Relaxed surfaces of AlMoFO4 (C2/c)

Miller indices refer to the conventional cell with roughly a = 6.8 Å, b = 8.5 Å, c = 7.1 Å, beta = 113.8°. A slab's termination, or an adsorbate's site, needn't be the most stable one. Unless it was free, the lattice is the bulk crystal's, which may come from another functional.

A (110) slab (6 Al, 6 F, 6 Mo and 24 O atoms), relaxed in r2SCAN:
42
Lattice="5.5255 0 0 -1.7878 6.833 0 0 0 31.7191" pbc="T T F"
O -0.378 2.968 7.271
Mo -0.6 3.081 8.933
O 3.514 4.104 9.296
O 4.46 1.468 9.627
O 0.86 3.773 9.713
F 2.23 5.983 10.472
Al 2.351 4.166 10.706
Al 3.43 0.792 10.898
F 2.554 2.37 11.101
O 0.054 6.796 11.391
O 3.812 4.52 11.947
O 1.156 4.37 12.224
Mo -0.25 5.383 12.427
O 4.256 0.904 12.5
O -0.306 5.901 14.129
Mo 3.988 1.423 14.183
O 2.516 2.353 14.374
O -0.153 2.362 14.748
O 3.757 0.009 15.184
F 1.265 4.356 15.592
Al 1.329 2.552 15.86
Al 0.435 5.969 15.86
F 1.393 0.749 16.127
O -1.099 5.095 16.535
O 2.811 2.743 16.971
O 0.142 2.752 17.345
Mo 4.196 3.682 17.536
O 1.177 6.036 17.59
O 3.927 4.201 19.219
Mo 1.121 6.555 19.292
O 1.502 0.735 19.495
O 4.371 0.584 19.772
O 0.816 5.142 20.328
F 0.104 2.735 20.618
Al -0.772 4.313 20.821
Al 0.307 0.939 21.013
F -1.36 5.955 21.247
O 1.798 1.332 22.006
O 3.724 3.637 22.092
O 4.669 1.001 22.423
Mo 3.258 2.024 22.786
O 3.036 2.137 24.448

A (100) slab (8 Al, 8 F, 8 Mo and 32 O atoms), relaxed in r2SCAN with the first 24 atoms held:
56
Lattice="7.063 0 0 0 8.5436 0 0 0 26.9883" pbc="T T F"
O 5.222 1.796 11.474
O 1.69 6.747 11.474
Al 2.133 0 11.887
Al 5.664 0 11.887
F 0.367 0.446 11.887
Mo 3.899 2.871 11.887
Mo 0.367 5.673 11.887
F 3.899 8.097 11.887
O 2.576 1.796 12.301
O 6.107 6.747 12.301
O 4.363 3.872 13.271
O 0.832 4.672 13.271
O 5.567 0.4 13.717
O 2.036 8.144 13.717
O 0.292 2.476 14.687
O 3.823 6.068 14.687
Mo 6.032 1.401 15.101
F 2.5 3.826 15.101
Al 0.734 4.272 15.101
Al 4.266 4.272 15.101
F 6.032 4.718 15.101
Mo 2.5 7.142 15.101
O 4.709 2.476 15.514
O 1.177 6.068 15.514
O 1.657 0.341 7.301
O 5.189 8.202 7.301
O 3.173 2.619 8.142
O 6.704 5.925 8.142
Mo 1.861 1.448 8.549
Mo 5.393 7.095 8.549
O 0.424 2.543 8.63
F 5.313 3.839 8.588
F 1.781 4.705 8.588
O 3.956 6.001 8.63
Al 0.011 4.28 8.797
Al 3.542 4.264 8.797
O 2.202 0.558 10.076
O 5.733 7.985 10.076
O 3.431 3.962 10.562
O 6.963 4.582 10.562
O 6.499 0.31 16.426
O 2.967 8.234 16.426
O 0.665 3.714 16.913
O 4.197 4.83 16.913
Al 6.388 0.008 18.191
Al 2.857 8.536 18.191
F 4.617 0.433 18.4
O 2.443 1.729 18.358
Mo 1.006 2.823 18.439
Mo 4.537 5.72 18.439
O 5.974 6.815 18.358
F 1.086 8.111 18.4
O 6.757 1.653 18.846
O 3.226 6.89 18.846
O 1.21 3.931 19.687
O 4.741 4.613 19.687

A (10-2) slab (12 Al, 12 F, 12 Mo and 48 O atoms), relaxed in r2SCAN:
84
Lattice="8.5436 0 0 0 12.9378 0 0 0 26.8604" pbc="T T F"
O 6.24 8.921 7.148
O 2.11 2.02 7.653
F 5.345 12.219 7.832
O 3.896 4.002 8.678
O 4.683 7.109 8.716
Mo 5.624 8.708 8.689
Mo 3.012 2.395 9.009
O 4.583 10.079 9.069
Al 4.321 12.032 9.114
F 8.104 2.664 9.223
Al 4.648 5.443 9.238
O 2.507 11.72 9.186
O 4.021 0.957 9.371
O 6.368 5.115 9.551
O 7.025 8.649 9.848
O 0.421 0.325 10.428
O 1.893 2.583 10.386
O 0.353 10.366 10.64
Mo 1.396 11.823 10.557
Al 0.104 2.184 10.742
O 8.498 6.735 10.706
F 3.93 5.61 10.832
Al 8.53 8.584 10.84
F 4.795 11.88 10.82
Mo 7.348 5.419 11.002
O 6.804 1.648 11.196
O 1.851 8.362 11.187
O 8.221 3.983 11.479
O 2.435 11.955 11.967
O 4.856 3.555 12.156
O 6.148 5.862 12.215
O 3.952 9.9 12.419
F 0.511 1.844 12.547
Mo 5.687 2 12.472
F 7.991 8.588 12.523
Al 4.364 5.291 12.588
Mo 2.864 8.536 12.628
Al 4.252 11.773 12.575
O 4.526 0.68 12.709
O 2.578 4.747 12.953
O 3.818 7.065 12.962
O 6.079 11.435 12.982
O 6.737 2.131 13.878
O 0.454 6.502 13.898
O 1.694 8.819 13.908
Mo 1.408 5.031 14.232
O 8.289 12.887 14.151
Al 0.019 1.794 14.285
F 4.825 4.979 14.338
Al 8.451 8.276 14.273
F 3.76 11.723 14.314
O 0.32 3.667 14.441
Mo 7.129 11.567 14.389
O 6.668 7.704 14.645
O 7.959 10.012 14.705
O 1.836 1.612 14.893
O 4.594 9.583 15.382
O 2.421 5.204 15.674
O 6.012 11.919 15.664
Mo 5.467 8.148 15.858
F 8.02 1.687 16.04
Al 4.285 4.982 16.02
F 0.341 7.957 16.029
Al 4.168 11.383 16.118
O 3.919 3.201 16.221
O 4.318 6.832 16.154
Mo 2.876 1.743 16.304
O 3.851 0.304 16.433
O 2.378 10.984 16.474
O 5.791 4.918 17.012
O 6.447 8.452 17.31
O 0.251 12.61 17.489
Al 8.167 8.123 17.623
F 4.711 10.903 17.638
Al 8.494 1.534 17.746
O 1.765 1.846 17.675
O 8.232 3.487 17.791
Mo 1.26 11.171 17.852
O 8.132 6.458 18.144
Mo 7.191 4.859 18.171
O 0.376 9.565 18.182
F 7.47 1.347 19.028
O 2.162 11.547 19.207
O 6.575 4.645 19.712
